Relaxed surfaces of LaAgAl3 (I4mm)

Miller indices refer to the conventional cell with roughly a = 4.4 Å, c = 11.0 Å. A slab's termination, or an adsorbate's site, needn't be the most stable one. Unless it was free, the lattice is the bulk crystal's, which may come from another functional.

A (112) slab (6 Ag, 18 Al and 6 La atoms), relaxed in r2SCAN with the first 10 atoms held:
30
Lattice="6.1527 0 0 0 6.3619 0 0 0 30.3372" pbc="T T F"
Ag 0 0.643 13.206
La 3.076 1.96 13.933
Al 1.538 5.024 13.868
Al 4.615 5.024 13.868
Al 0 2.876 14.439
Ag 3.076 5.517 15.898
La 0 0.473 16.626
Al 1.538 3.536 16.561
Al 4.615 3.536 16.561
Al 3.076 1.388 17.132
Ag 0 3.465 8.058
Al 1.71 1.562 8.514
Al 4.442 1.562 8.514
La 3.076 4.883 8.575
Al 0 5.943 8.746
Ag 3.076 2.155 10.681
Al 1.446 0.166 11.063
Al 4.707 0.166 11.063
La 0 3.447 11.188
Al 3.076 4.467 11.742
Ag 0 3.88 18.608
La 3.076 5.214 19.233
Al 1.57 1.945 19.372
Al 4.583 1.945 19.372
Al 0 6.146 19.763
Ag 3.076 2.506 21.48
Al 1.381 0.512 21.94
Al 4.771 0.512 21.94
La 0 3.781 21.997
Al 3.076 4.901 22.48

A (110) slab (10 Ag, 30 Al and 10 La atoms), relaxed in r2SCAN:
50
Lattice="6.1527 0 0 0 11.1374 0 0 0 31.0217" pbc="T T F"
Al 1.711 2.877 8.015
Al 4.442 2.877 8.015
Al 3.076 0.963 9.156
Ag 0 4.311 9.272
Al 0 6.9 9.346
La 0 0.054 9.353
La 3.076 5.709 9.385
Ag 3.076 9.574 9.442
Al 1.6 2.705 10.764
Al 4.553 2.705 10.764
Al 1.54 8.211 10.993
Al 4.613 8.211 10.993
La 3.076 0.059 12.401
Al 0 1.19 12.368
Ag 3.076 4.074 12.416
La 0 5.521 12.434
Ag 0 9.755 12.395
Al 3.076 6.615 12.49
Al 1.553 2.71 14.013
Al 4.6 2.71 14.013
Al 1.508 8.265 13.952
Al 4.644 8.265 13.952
La 0 0.026 15.466
Al 3.076 1.084 15.515
Al 0 6.652 15.507
Ag 3.076 9.677 15.468
Ag 0 4.108 15.554
La 3.076 5.594 15.556
Al 1.524 8.278 17.009
Al 4.629 8.278 17.009
Al 1.568 2.696 17.07
Al 4.585 2.696 17.07
Al 0 1.047 18.532
Ag 3.076 4.186 18.627
La 0 5.628 18.621
Ag 0 9.643 18.605
La 3.076 11.089 18.588
Al 3.076 6.759 18.653
Al 1.537 2.642 20.029
Al 4.616 2.642 20.029
Al 1.477 8.274 20.257
Al 4.676 8.274 20.257
La 0 0.14 21.637
Ag 0 4.005 21.579
Al 3.076 1.331 21.676
La 3.076 5.623 21.669
Ag 3.076 9.88 21.75
Al 0 6.532 21.866
Al 1.365 8.445 23.006
Al 4.787 8.445 23.006

A (001) slab (3 Ag, 9 Al and 3 La atoms), relaxed in r2SCAN with the first 5 atoms held:
15
Lattice="4.3506 0 0 0 4.3506 0 0 0 30.8409" pbc="T T F"
La 2.175 2.175 13.389
Al 0 0 14.434
Al 2.175 0 16.039
Al 0 2.175 16.039
Ag 2.175 2.175 17.452
La 0 0 8.06
Al 2.175 2.175 8.771
Al 2.175 0 10.484
Al 0 2.175 10.484
Ag 0 0 11.872
La 0 0 18.873
Al 2.175 2.175 20.025
Al 2.175 0 21.637
Al 0 2.175 21.637
Ag 0 0 23.004

A (100) slab (6 Ag, 18 Al and 6 La atoms), relaxed in r2SCAN:
30
Lattice="4.3506 0 0 0 11.1374 0 0 0 26.5165" pbc="T T F"
Ag 0 4.213 7.718
Al 0 6.916 7.691
Al 2.175 2.638 7.825
Al 2.175 8.418 7.79
La 0 11.089 7.845
Al 0 2.702 9.869
La 2.175 5.606 9.861
Al 2.175 1.131 9.99
Al 0 8.272 10.008
Ag 2.175 9.72 10.036
Ag 0 4.081 12.091
Al 0 6.638 12.121
La 0 0.035 12.2
Al 2.175 2.675 12.204
Al 2.175 8.258 12.192
Al 0 2.689 14.324
La 2.175 5.604 14.316
Al 0 8.244 14.312
Al 2.175 1.069 14.395
Ag 2.175 9.65 14.426
Al 2.175 2.703 16.508
Ag 0 4.151 16.481
Al 0 6.7 16.527
Al 2.175 8.271 16.648
La 0 0.038 16.656
Al 0 2.849 18.726
La 2.175 5.52 18.671
Al 0 8.207 18.692
Al 2.175 1.347 18.825
Ag 2.175 9.782 18.798
